Relaxed structures from a DFT study of an O vacancy near the interface of amorphous Al2O3 on bixbyite In2O3(001)

They can include metastable forms and reference structures, such as a clean host or a free molecule. Learned potentials proposed many of the starting structures, and made any amorphous part.

A reaction's end (Al44H2In48O137), relaxed in r2SCAN:
231
Lattice="10.1571 0 0 0 10.1571 0 0 0 26.5713" pbc="T T T"
O 1.594 1.099 0.004
O 6.955 1.362 -0.001
O 9.684 3.331 0.077
O 6.663 4.122 0.074
O 2.177 4.49 0.165
O 3.913 9.448 0.317
In 0.345 5.288 0.409
In 2.737 7.779 0.944
In 7.572 7.727 1.13
In 0.218 9.783 1.08
In 2.697 2.754 1.249
In 5.308 5.379 1.165
In 5.301 0.563 1.275
In 7.93 2.844 1.353
O 1.302 6.437 1.999
O 9.329 1.169 2.096
O 6.302 9.051 2.124
O 4.23 3.976 2.23
H 9.12 5.148 2.276
O 4.043 6.749 2.302
H 9.598 5.734 2.364
O 9.081 8.581 2.437
O 1.733 9.119 2.403
O 3.631 1.288 2.547
O 6.797 6.256 2.479
O 6.462 1.636 2.716
O 1.359 3.596 2.67
In 7.824 0.06 3.338
In 2.65 5.189 3.265
In 0.489 7.697 3.62
In 9.999 2.585 3.667
In 5.517 7.691 3.655
In 4.881 2.616 3.788
In 2.656 0.102 4.001
In 7.693 5.103 4.046
O 3.998 8.661 4.748
O 1.339 1.644 4.842
O 1.712 6.309 4.822
O 9.081 6.735 4.764
O 6.781 9.111 4.848
O 8.744 1.185 4.892
O 6.389 3.586 4.897
O 3.624 4.096 4.907
O 9.187 3.975 5.181
O 6.3 6.359 5.221
O 1.235 9.049 5.197
O 4.065 1.272 5.3
In 0.148 0.432 6.235
In 7.77 2.624 6.235
In 2.663 2.663 6.23
In 0.136 5.534 6.184
In 2.662 7.724 6.199
In 7.751 7.711 6.193
In 5.221 9.906 6.202
In 5.191 4.842 6.258
O 6.319 1.303 7.194
O 1.236 4.008 7.2
O 4.082 6.396 7.199
O 9.17 9.062 7.182
O 8.726 6.304 7.543
O 3.626 9.158 7.543
O 1.7 1.241 7.592
O 6.796 4.074 7.574
O 1.322 6.772 7.62
O 6.403 8.689 7.616
O 9.104 1.68 7.657
O 4 3.621 7.69
In 7.734 0.114 8.406
In 2.662 5.211 8.435
In 0.482 2.668 8.769
In 5.567 2.668 8.783
In 9.944 7.743 8.753
In 4.85 7.758 8.751
In 2.676 0.136 9.105
In 7.758 5.215 9.094
O 6.408 6.803 9.847
O 4.006 1.713 9.943
O 9.111 3.642 9.883
O 1.319 8.727 9.886
O 8.717 9.182 9.942
O 6.79 1.252 9.952
O 1.7 4.104 9.99
O 3.62 6.356 9.971
O 6.357 4.043 10.321
O 9.185 6.411 10.332
O 4.085 9.131 10.321
O 1.248 1.34 10.365
In 5.188 0.518 11.33
In 7.783 2.697 11.284
In 0.135 4.866 11.31
In 5.246 5.598 11.29
In 2.674 7.805 11.301
In 7.722 7.774 11.285
In 0.11 9.976 11.302
In 2.668 2.668 11.351
O 4.124 4.034 12.183
O 6.278 9.125 12.241
O 9.183 1.364 12.385
O 1.226 6.422 12.35
O 6.417 1.811 12.636
O 6.799 6.361 12.626
O 8.753 4.114 12.664
O 4.023 6.878 12.697
O 9.09 8.753 12.653
O 1.679 9.185 12.667
O 1.362 3.647 12.773
O 3.615 1.315 12.861
In 7.676 0.135 13.424
In 2.726 5.274 13.398
In 4.925 2.769 13.842
In 0.406 7.741 13.814
In 9.983 2.741 13.937
In 5.503 7.765 13.938
In 7.885 5.328 14.172
In 2.541 0.087 14.28
O 3.879 4.322 14.839
O 8.932 6.994 14.912
O 6.972 8.984 14.884
O 4.147 9.087 15.018
O 1.07 1.449 15.114
O 6.728 3.605 15.078
O 8.681 1.147 15.203
O 5.793 1.295 15.193
O 6.119 6.191 15.284
O 2.115 6.32 15.252
O 9.365 4.184 15.383
O 1.102 8.939 15.448
Al 7.257 2.033 15.782
Al 7.992 8.099 15.945
Al 4.759 0.21 16.076
Al 10.134 0.209 16.11
Al 6.009 4.755 16.247
O 3.339 1.223 16.332
Al 3.093 4.995 16.302
O 1.642 3.933 16.462
Al 1.711 7.372 16.667
Al 1.903 2.142 16.771
Al 0.082 4.814 16.765
O 9.123 9.089 16.926
O 4.638 4.117 17.166
O 0.177 6.542 17.26
O 7.468 4.905 17.379
O 7.05 7.651 17.361
O 7.33 2.111 17.548
O 5.638 9.994 17.525
O 0.599 1.129 17.557
O 3.029 6.266 17.604
O 1.436 8.587 18.001
Al 9.839 8.145 18.346
Al 8.014 3.52 18.418
O 9.786 3.998 18.388
Al 7.468 6.331 18.401
O 2.412 2.833 18.54
Al 5.867 8.444 18.479
Al 4.139 3.238 18.601
Al 6.526 0.883 18.703
O 4.182 8.235 18.955
O 5.939 6.516 19.235
Al 0.723 0.731 19.291
Al 3.791 6.431 19.303
Al 2.575 8.778 19.307
O 4.997 1.837 19.384
O 8.777 6.985 19.444
Al 1.088 3.61 19.485
O 6.824 9.443 19.571
O 9.727 9.536 19.636
O 6.888 3.935 19.691
O 4.19 4.599 19.713
O 2.421 0.302 19.781
O 7.698 1.474 20.026
O 2.186 7.28 20.135
O 0.267 2.197 20.217
Al 5.897 5.298 20.599
O 1.805 4.742 20.651
Al 8.211 9.889 20.663
Al 3.926 1.019 20.775
Al 6.491 2.585 20.909
O 4.368 6.36 21.209
Al 8.501 6.855 21.26
O 3.088 2.444 21.525
Al 3.623 4.233 21.493
Al 1.544 6.336 21.46
Al 9.309 2.311 21.643
O 5.551 1.223 21.732
O 7.268 5.723 21.66
O 5.437 3.942 21.776
O 7.839 8.44 21.801
O 3.711 9.495 21.773
O 10 6.195 21.997
O 9.131 0.58 22.051
O 7.786 3.021 22.068
Al 3.983 7.738 22.227
O 0.224 3.401 22.594
O 2.341 7.295 22.786
O 1.471 0.942 22.937
Al 1.902 2.791 22.926
Al 6.908 4.258 23.066
O 2.824 4.457 23.085
Al 2.918 10.149 23.203
Al 10.132 0.11 23.424
Al 9.952 4.973 23.387
Al 6.902 8.381 23.36
Al 5.707 1.219 23.479
O 5.191 7.826 23.523
O 0.107 8.592 23.922
O 6.882 10.09 24.038
O 4.081 0.942 24.111
O 6.186 2.754 24.149
O 8.416 4.711 24.129
O 6.119 5.475 24.075
O 7.922 7.425 24.39
Al 1.757 7.657 24.531
O 0.886 5.745 24.6
O 2.512 9.309 24.645
O 1.728 2.979 24.701
O 9.485 1.098 24.818
Al 4.876 6.401 24.893
Al 2.567 4.705 24.977
Al 7.462 5.812 25.229
O 3.168 6.766 25.341
Al 9.381 7.889 25.341
Al 7.896 0.469 25.438
O 4.332 4.59 25.511
Al 0.472 2.234 25.673
Al 5.437 3.194 25.68
Al 3.239 0.464 25.751
O 6.057 6.777 26.267
O 0.86 7.971 26.262
O 8.58 9.213 26.31
O 8.787 6.413 26.439
O 4.262 1.971 26.452

A reaction's end (Al44H2In48O137), relaxed in r2SCAN:
231
Lattice="10.1571 0 0 0 10.1571 0 0 0 26.5713" pbc="T T T"
O 9.563 3.212 0.14
O 6.504 3.915 0.242
O 1.95 4.518 0.201
O 3.86 9.414 0.325
In 2.694 7.734 0.944
In 0.133 5.066 1.024
In 0.214 9.749 1.068
In 7.84 2.583 1.211
In 2.658 2.781 1.219
In 5.274 5.362 1.184
In 7.614 7.645 1.157
In 5.239 0.484 1.291
O 9.313 1.123 2.11
O 1.371 6.468 2.114
O 6.315 9.001 2.127
O 4.145 3.983 2.245
O 4.053 6.758 2.314
O 1.718 9.143 2.425
O 3.606 1.316 2.549
H 9.178 5.457 2.45
O 6.751 6.215 2.499
O 9.077 8.558 2.466
O 1.26 3.641 2.647
O 6.436 1.585 2.686
H 8.316 3.442 2.808
In 7.824 0.019 3.339
In 2.664 5.209 3.32
In 0.501 7.697 3.641
In 9.988 2.551 3.687
In 5.517 7.684 3.665
In 4.902 2.637 3.768
In 2.661 0.109 4
In 7.847 5.225 4.011
O 1.357 1.667 4.85
O 6.45 3.661 4.807
O 4.01 8.679 4.76
O 8.745 1.194 4.887
O 3.654 4.105 4.918
O 1.736 6.312 4.888
O 9.129 6.814 4.858
O 6.784 9.131 4.867
O 9.225 4.008 5.182
O 6.354 6.397 5.232
O 1.253 9.07 5.221
O 4.091 1.298 5.289
In 0.163 0.452 6.245
In 2.692 2.677 6.24
In 7.777 2.669 6.201
In 5.239 4.873 6.231
In 0.162 5.558 6.227
In 2.678 7.747 6.222
In 7.758 7.748 6.235
In 5.234 9.932 6.206
O 6.342 1.339 7.176
O 1.265 4.024 7.211
O 4.117 6.415 7.2
O 9.187 9.096 7.207
O 1.719 1.261 7.597
O 9.119 1.723 7.637
O 6.817 4.099 7.555
O 8.744 6.329 7.575
O 6.416 8.732 7.638
O 3.644 9.184 7.552
O 4.032 3.645 7.679
O 1.348 6.793 7.661
In 7.758 0.156 8.409
In 2.695 5.227 8.44
In 0.498 2.69 8.772
In 5.585 2.69 8.774
In 4.866 7.78 8.76
In 9.96 7.766 8.777
In 2.689 0.156 9.115
In 7.771 5.234 9.103
O 6.803 1.28 9.947
O 4.022 1.735 9.94
O 9.125 3.661 9.886
O 6.424 6.823 9.85
O 1.334 8.754 9.898
O 1.718 4.124 9.993
O 3.639 6.377 9.976
O 8.728 9.211 9.952
O 6.369 4.063 10.314
O 4.097 9.15 10.328
O 1.258 1.362 10.368
O 9.197 6.431 10.351
In 5.2 0.539 11.331
In 7.795 2.718 11.289
In 0.15 4.883 11.317
In 5.26 5.616 11.294
In 2.687 7.824 11.309
In 7.734 7.796 11.293
In 0.123 9.998 11.314
In 2.682 2.688 11.354
O 4.139 4.051 12.186
O 6.288 9.145 12.241
O 9.191 1.383 12.389
O 1.24 6.439 12.354
O 6.426 1.829 12.633
O 6.809 6.377 12.628
O 8.764 4.131 12.667
O 4.034 6.892 12.699
O 9.101 8.773 12.662
O 1.689 9.202 12.671
O 1.372 3.663 12.777
O 3.624 1.33 12.86
In 7.683 0.151 13.431
In 2.739 5.29 13.404
In 4.934 2.779 13.846
In 0.414 7.752 13.82
In 9.992 2.757 13.943
In 5.51 7.775 13.943
In 7.89 5.336 14.178
In 2.547 0.102 14.286
O 3.89 4.332 14.844
O 8.936 7.004 14.912
O 6.977 8.993 14.884
O 4.153 9.097 15.016
O 1.072 1.459 15.115
O 6.732 3.61 15.079
O 8.684 1.155 15.207
O 5.802 1.3 15.19
O 6.121 6.192 15.281
O 2.122 6.328 15.252
O 9.369 4.193 15.387
O 1.108 8.95 15.448
Al 7.262 2.04 15.79
Al 7.994 8.106 15.946
Al 4.764 0.22 16.075
Al 10.139 0.213 16.112
Al 6.006 4.756 16.248
O 3.342 1.232 16.323
Al 3.098 4.997 16.308
O 1.646 3.938 16.462
Al 1.721 7.374 16.672
Al 1.907 2.148 16.778
Al 0.086 4.816 16.774
O 9.126 9.092 16.925
O 4.638 4.115 17.172
O 0.186 6.546 17.259
O 7.464 4.904 17.381
O 7.039 7.655 17.353
O 5.639 10.007 17.525
O 0.604 1.132 17.558
O 7.332 2.118 17.555
O 3.039 6.271 17.603
O 1.439 8.594 17.996
Al 9.842 8.144 18.343
Al 8.016 3.526 18.43
O 9.789 4.002 18.393
Al 7.455 6.335 18.393
O 2.412 2.837 18.544
Al 5.865 8.454 18.476
Al 4.139 3.244 18.613
Al 6.527 0.891 18.71
O 4.184 8.243 18.952
O 5.934 6.514 19.234
Al 0.722 0.73 19.294
Al 3.798 6.435 19.31
Al 2.576 8.78 19.306
O 4.998 1.842 19.392
O 8.767 6.985 19.426
Al 1.088 3.609 19.499
O 6.827 9.448 19.566
O 9.727 9.533 19.631
O 6.897 3.939 19.71
O 4.193 4.599 19.727
O 2.419 0.302 19.787
O 7.697 1.477 20.035
O 2.185 7.274 20.117
O 0.259 2.194 20.215
Al 5.891 5.301 20.614
O 1.812 4.742 20.657
Al 8.213 9.888 20.662
Al 3.923 1.024 20.786
Al 6.484 2.583 20.919
O 4.375 6.373 21.204
Al 8.49 6.848 21.238
O 3.075 2.44 21.539
Al 3.611 4.226 21.515
Al 1.543 6.344 21.452
Al 9.301 2.306 21.647
O 5.542 1.228 21.743
O 7.252 5.735 21.684
O 5.431 3.941 21.793
O 7.835 8.432 21.781
O 3.719 9.502 21.779
O 9.139 0.569 22.05
O 9.99 6.199 21.951
O 7.77 2.994 22.096
Al 3.991 7.742 22.23
O 0.211 3.419 22.569
O 2.349 7.315 22.758
O 1.459 0.958 22.97
Al 1.883 2.814 22.951
Al 6.894 4.223 23.096
O 2.819 4.451 23.11
Al 2.909 0 23.2
Al 6.901 8.348 23.333
Al 10.127 0.093 23.433
Al 9.945 4.999 23.364
Al 5.696 1.204 23.491
O 5.198 7.778 23.53
O 0.108 8.58 23.936
O 6.868 10.049 23.998
O 4.067 0.94 24.123
O 8.414 4.706 24.12
O 6.099 5.409 24.138
O 6.149 2.738 24.192
O 7.943 7.423 24.371
O 0.88 5.852 24.491
Al 1.745 7.644 24.499
O 2.513 9.293 24.628
O 1.627 3.033 24.717
O 9.444 1.061 24.823
Al 4.848 6.359 24.918
Al 2.419 4.785 25.04
Al 7.496 5.861 25.185
Al 7.886 0.335 25.411
O 3.144 6.762 25.35
Al 9.435 7.802 25.369
O 4.223 4.59 25.585
Al 0.409 2.226 25.68
Al 5.312 3.185 25.683
Al 3.198 0.438 25.755
O 6.069 6.715 26.276
O 0.88 8.027 26.299
O 8.595 9.132 26.318
O 8.802 6.356 26.438
O 6.887 1.142 26.547
O 4.195 1.938 26.462
O 1.555 1.099 26.568

A reaction's end (Al44H2In48O137), relaxed in r2SCAN:
231
Lattice="10.1571 0 0 0 10.1571 0 0 0 26.5713" pbc="T T T"
O 9.576 3.225 0.012
O 6.501 4.022 0.083
O 1.877 4.525 0.297
O 3.857 9.471 0.342
In 7.867 2.587 0.995
In 2.666 7.771 0.958
In 0.214 9.832 1.046
In 7.613 7.759 1.132
In 2.698 2.808 1.23
In 0.026 4.957 1.244
In 5.307 5.451 1.218
In 5.26 0.547 1.259
O 9.296 1.28 2.088
O 6.314 9.09 2.136
O 4.192 4.041 2.227
O 1.272 6.474 2.159
H 6.951 4.248 2.282
O 4.032 6.808 2.34
O 1.716 9.206 2.414
O 6.809 6.343 2.505
O 9.086 8.678 2.465
O 3.658 1.35 2.556
O 6.501 1.704 2.609
O 1.366 3.636 2.713
H 6.69 3.656 2.651
In 7.828 0.11 3.338
In 2.682 5.262 3.337
In 10.016 2.634 3.723
In 0.507 7.782 3.658
In 5.537 7.754 3.677
In 4.896 2.67 3.79
In 2.679 0.148 4.006
In 7.893 5.295 4.052
O 6.467 3.672 4.827
O 4.022 8.72 4.768
O 8.76 1.251 4.882
O 1.371 1.694 4.861
O 3.675 4.138 4.92
O 1.754 6.359 4.903
O 9.154 6.869 4.854
O 6.799 9.189 4.869
O 9.233 4.038 5.229
O 6.375 6.429 5.23
O 1.275 9.112 5.228
O 4.105 1.328 5.297
In 7.786 2.695 6.234
In 5.256 4.902 6.243
In 0.189 5.597 6.245
In 2.695 7.776 6.235
In 7.771 7.791 6.244
In 5.242 9.963 6.226
In 0.175 0.484 6.255
In 2.703 2.706 6.254
O 6.351 1.362 7.193
O 1.28 4.047 7.217
O 4.132 6.439 7.204
O 9.203 9.122 7.21
O 1.733 1.282 7.603
O 9.129 1.735 7.647
O 6.821 4.124 7.567
O 8.752 6.355 7.57
O 6.426 8.755 7.645
O 3.657 9.207 7.56
O 4.045 3.667 7.683
O 1.363 6.82 7.674
In 7.77 0.173 8.425
In 2.706 5.242 8.449
In 0.51 2.705 8.781
In 5.585 2.704 8.79
In 4.878 7.795 8.77
In 9.965 7.781 8.787
In 2.691 0.165 9.126
In 7.783 5.247 9.107
O 6.43 6.827 9.848
O 4.026 1.736 9.94
O 9.125 3.663 9.882
O 1.34 8.762 9.905
O 6.802 1.284 9.958
O 1.726 4.129 9.995
O 3.648 6.386 9.976
O 8.733 9.216 9.957
O 6.378 4.066 10.314
O 9.203 6.437 10.349
O 4.1 9.153 10.333
O 1.259 1.364 10.373
In 5.2 0.536 11.343
In 7.792 2.714 11.295
In 0.147 4.878 11.315
In 5.259 5.609 11.293
In 2.69 7.823 11.315
In 7.735 7.796 11.296
In 0.128 9.999 11.326
In 2.687 2.682 11.36
O 4.147 4.036 12.177
O 6.289 9.136 12.245
O 1.24 6.432 12.344
O 9.183 1.373 12.39
O 6.426 1.818 12.65
O 6.807 6.37 12.617
O 8.756 4.123 12.65
O 4.034 6.877 12.694
O 9.102 8.77 12.662
O 1.687 9.189 12.678
O 1.361 3.65 12.763
O 3.627 1.304 12.855
In 7.678 0.133 13.445
In 2.737 5.274 13.384
In 0.406 7.734 13.815
In 4.924 2.741 13.87
In 9.992 2.733 13.931
In 5.517 7.752 13.942
In 7.87 5.314 14.161
In 2.565 0.066 14.295
O 3.816 4.253 14.819
O 8.917 6.987 14.885
O 6.978 8.966 14.9
O 4.157 9.037 15.013
O 1.063 1.414 15.089
O 6.714 3.573 15.092
O 8.681 1.129 15.213
O 5.8 1.24 15.213
O 2.124 6.295 15.242
O 9.337 4.169 15.346
O 6.1 6.15 15.261
O 1.107 8.906 15.458
Al 7.25 2.003 15.793
Al 8.001 8.078 15.962
Al 4.778 0.134 16.099
Al 10.136 0.178 16.103
O 3.344 1.165 16.273
Al 6.026 4.744 16.264
Al 3.052 4.936 16.285
O 1.599 3.875 16.422
Al 1.915 2.093 16.731
Al 0.054 4.782 16.728
Al 1.677 7.32 16.665
O 9.136 9.066 16.936
O 4.628 4.094 17.123
O 0.119 6.514 17.206
O 7.463 4.876 17.395
O 7.062 7.603 17.365
O 0.627 1.084 17.538
O 7.301 2.059 17.56
O 2.859 6.135 17.632
O 5.575 9.892 17.591
O 1.467 8.512 18.029
O 9.762 3.939 18.32
Al 7.999 3.472 18.416
Al 7.589 6.318 18.405
Al 9.87 8.131 18.367
O 2.45 2.776 18.471
Al 4.17 3.199 18.558
Al 5.853 8.294 18.584
Al 6.514 0.809 18.718
O 4.142 8 18.99
Al 0.755 0.705 19.275
O 5.013 1.815 19.379
Al 1.092 3.588 19.354
Al 3.358 6.224 19.394
O 6.206 6.591 19.403
Al 2.599 8.72 19.36
O 8.902 6.946 19.451
O 6.819 9.404 19.604
O 9.743 9.532 19.616
O 6.931 3.909 19.723
O 4.283 4.565 19.655
O 2.457 0.274 19.767
O 7.72 1.444 20.039
O 0.301 2.192 20.171
O 1.874 4.882 20.249
O 2.104 7.327 20.303
Al 5.938 5.313 20.596
Al 8.238 9.83 20.661
Al 3.929 1.019 20.77
Al 6.486 2.563 20.911
O 4.286 6.265 21.213
Al 8.564 6.777 21.252
Al 3.687 4.245 21.416
O 3.097 2.481 21.514
Al 9.261 2.269 21.56
Al 1.655 6.164 21.638
O 5.532 1.221 21.727
O 7.3 5.678 21.741
O 5.444 3.942 21.785
O 7.899 8.365 21.789
O 3.732 9.502 21.773
O 9.172 0.538 22.017
O 10.046 6.114 22.001
O 7.753 2.944 22.105
Al 3.977 7.723 22.187
O 0.142 3.394 22.504
O 2.493 4.684 22.686
Al 1.826 2.877 22.821
O 2.39 7.357 22.86
O 1.49 0.991 22.957
Al 6.927 4.233 23.079
Al 2.931 0.007 23.2
Al 6.936 8.275 23.321
Al 0.005 0.087 23.401
Al 9.943 4.958 23.406
Al 5.728 1.181 23.47
O 5.208 7.734 23.482
O 6.897 10.007 23.946
O 0.102 8.582 23.952
O 4.108 0.926 24.124
O 6.152 2.726 24.156
O 8.417 4.663 24.168
O 6.095 5.375 24.167
O 7.94 7.363 24.416
Al 1.745 7.718 24.534
O 1.643 3.182 24.607
O 0.83 5.901 24.561
O 2.492 9.359 24.654
O 9.481 1.066 24.782
Al 4.815 6.368 24.878
Al 2.292 4.903 25.2
Al 7.922 0.312 25.338
Al 7.472 5.786 25.261
O 4.085 4.595 25.363
O 3.115 6.81 25.443
Al 9.447 7.745 25.383
Al 0.465 2.267 25.575
Al 5.256 3.277 25.561
Al 3.225 0.481 25.746
O 6.001 6.742 26.272
O 0.874 8.083 26.326
O 8.615 9.14 26.293
O 4.219 2.012 26.439
O 6.902 1.107 26.471
O 1.591 1.184 26.521
O 8.767 6.353 26.527

A reaction's end (Al44H2In48O137), relaxed in r2SCAN:
231
Lattice="10.1571 0 0 0 10.1571 0 0 0 26.5713" pbc="T T T"
O 9.572 3.259 0.119
O 6.447 3.951 0.202
O 1.948 4.509 0.241
O 3.87 9.468 0.335
In 2.722 7.776 0.957
In 0.133 5.088 1.064
In 7.624 7.693 1.15
In 0.222 9.788 1.053
In 7.836 2.622 1.171
In 2.662 2.782 1.248
In 5.322 5.404 1.244
In 5.263 0.525 1.278
O 9.322 1.163 2.096
O 1.396 6.497 2.115
O 6.322 9.032 2.127
O 4.156 4.014 2.24
O 4.074 6.79 2.342
O 1.725 9.182 2.418
H 9.212 5.495 2.497
O 6.79 6.26 2.513
O 9.089 8.596 2.464
O 3.623 1.338 2.555
O 6.449 1.622 2.674
O 1.266 3.664 2.665
H 8.304 3.49 2.76
In 7.832 0.051 3.331
In 2.677 5.234 3.328
In 0.506 7.722 3.637
In 9.991 2.566 3.687
In 5.536 7.722 3.681
In 4.914 2.658 3.771
In 2.671 0.127 4.005
In 7.858 5.247 4.028
O 1.363 1.679 4.847
O 6.461 3.681 4.805
O 4.016 8.701 4.767
O 8.751 1.214 4.881
O 3.664 4.119 4.916
O 1.74 6.331 4.887
O 9.139 6.838 4.862
O 6.796 9.157 4.868
O 9.232 4.02 5.177
O 6.36 6.416 5.237
O 1.26 9.084 5.217
O 4.102 1.315 5.29
In 0.169 0.463 6.245
In 2.697 2.688 6.241
In 7.782 2.681 6.205
In 5.245 4.886 6.236
In 0.169 5.571 6.227
In 2.681 7.76 6.225
In 7.766 7.765 6.24
In 5.237 9.947 6.214
O 6.35 1.349 7.177
O 1.267 4.03 7.205
O 4.118 6.424 7.198
O 9.196 9.105 7.208
O 1.725 1.266 7.594
O 9.123 1.728 7.631
O 6.82 4.105 7.553
O 8.747 6.333 7.572
O 6.42 8.742 7.64
O 3.649 9.191 7.554
O 4.037 3.653 7.677
O 1.352 6.801 7.66
In 7.765 0.161 8.413
In 2.696 5.23 8.44
In 0.503 2.691 8.772
In 5.584 2.69 8.776
In 4.87 7.782 8.762
In 9.961 7.765 8.781
In 2.687 0.153 9.118
In 7.776 5.231 9.103
O 6.425 6.816 9.844
O 6.799 1.273 9.949
O 4.023 1.726 9.934
O 9.123 3.651 9.879
O 1.336 8.749 9.9
O 1.721 4.118 9.987
O 3.64 6.374 9.971
O 8.729 9.206 9.951
O 6.372 4.055 10.307
O 9.198 6.425 10.348
O 4.096 9.143 10.329
O 1.256 1.354 10.365
In 5.198 0.528 11.337
In 7.789 2.705 11.291
In 0.146 4.87 11.312
In 5.256 5.601 11.289
In 2.687 7.813 11.312
In 7.731 7.787 11.291
In 0.124 9.989 11.319
In 2.685 2.674 11.353
O 4.144 4.03 12.176
O 6.287 9.129 12.243
O 1.238 6.424 12.348
O 9.182 1.366 12.387
O 6.424 1.811 12.645
O 6.805 6.362 12.616
O 8.755 4.115 12.65
O 4.033 6.87 12.693
O 9.099 8.762 12.658
O 1.686 9.184 12.674
O 1.361 3.643 12.759
O 3.626 1.3 12.852
In 7.677 0.128 13.443
In 2.736 5.267 13.388
In 0.405 7.733 13.814
In 4.925 2.738 13.867
In 9.991 2.728 13.931
In 5.516 7.747 13.941
In 7.875 5.311 14.162
In 2.565 0.064 14.293
O 3.822 4.252 14.822
O 8.921 6.984 14.889
O 6.98 8.963 14.898
O 4.159 9.04 15.013
O 1.067 1.414 15.091
O 6.719 3.573 15.093
O 8.683 1.127 15.212
O 5.803 1.242 15.212
O 6.106 6.15 15.265
O 2.136 6.295 15.25
O 9.345 4.167 15.351
O 1.109 8.905 15.457
Al 7.254 2.003 15.795
Al 8.002 8.076 15.962
Al 4.779 0.139 16.098
Al 10.139 0.177 16.104
O 3.346 1.169 16.278
Al 6.032 4.742 16.266
Al 3.062 4.939 16.291
O 1.607 3.878 16.428
Al 1.918 2.097 16.737
Al 0.06 4.781 16.736
Al 1.685 7.321 16.671
O 9.139 9.065 16.936
O 4.635 4.096 17.13
O 0.129 6.513 17.214
O 7.469 4.877 17.399
O 7.064 7.606 17.369
O 0.63 1.085 17.539
O 7.308 2.064 17.562
O 2.879 6.142 17.642
O 5.582 9.902 17.59
O 1.467 8.518 18.03
O 9.771 3.946 18.336
Al 8.005 3.475 18.424
Al 7.582 6.319 18.413
Al 9.87 8.13 18.369
O 2.45 2.783 18.484
Al 4.171 3.208 18.569
Al 5.861 8.309 18.58
Al 6.517 0.819 18.72
O 4.149 8.026 18.993
Al 0.755 0.704 19.276
O 5.015 1.822 19.389
Al 1.097 3.585 19.381
Al 3.425 6.261 19.392
O 6.187 6.589 19.397
Al 2.593 8.724 19.363
O 8.894 6.951 19.456
O 6.824 9.413 19.604
O 9.745 9.532 19.621
O 6.928 3.912 19.726
O 4.281 4.576 19.664
O 2.456 0.275 19.773
O 7.722 1.453 20.044
O 0.296 2.184 20.174
O 1.883 4.835 20.336
O 2.111 7.306 20.283
Al 5.939 5.313 20.607
Al 8.24 9.84 20.665
Al 3.929 1.02 20.781
Al 6.481 2.568 20.916
O 4.294 6.282 21.219
Al 8.563 6.789 21.262
Al 3.664 4.245 21.427
O 3.092 2.477 21.525
Al 9.256 2.274 21.56
Al 1.659 6.177 21.64
O 5.535 1.224 21.739
O 7.308 5.678 21.736
O 5.437 3.945 21.792
O 7.891 8.381 21.789
O 3.731 9.505 21.781
O 9.164 0.548 22.031
O 10.052 6.131 22.007
O 7.749 2.946 22.112
Al 3.989 7.732 22.206
O 0.149 3.403 22.488
Al 1.819 2.858 22.837
O 2.525 4.673 22.766
O 2.393 7.363 22.858
O 1.485 0.987 22.96
Al 6.93 4.227 23.09
Al 2.925 0.008 23.208
Al 6.932 8.321 23.325
Al 10.15 0.115 23.424
Al 9.961 4.96 23.401
Al 5.725 1.2 23.483
O 5.22 7.752 23.493
O 0.115 8.607 23.954
O 6.895 10.037 23.983
O 4.098 0.943 24.124
O 6.164 2.734 24.187
O 8.435 4.671 24.166
O 6.125 5.398 24.157
O 7.954 7.404 24.392
Al 1.759 7.71 24.547
O 1.604 3.16 24.616
O 0.855 5.889 24.558
O 2.501 9.358 24.664
O 9.469 1.096 24.812
Al 4.838 6.352 24.894
Al 2.339 4.867 25.118
Al 7.505 5.841 25.21
O 4.126 4.577 25.34
Al 7.911 0.351 25.391
O 3.147 6.808 25.434
Al 9.447 7.798 25.371
Al 0.429 2.296 25.637
Al 5.264 3.238 25.613
Al 3.219 0.49 25.755
O 6.042 6.71 26.282
O 0.882 8.063 26.321
O 8.607 9.147 26.307
O 6.919 1.149 26.542
O 1.575 1.183 26.538
O 4.2 1.99 26.453
O 8.799 6.366 26.471
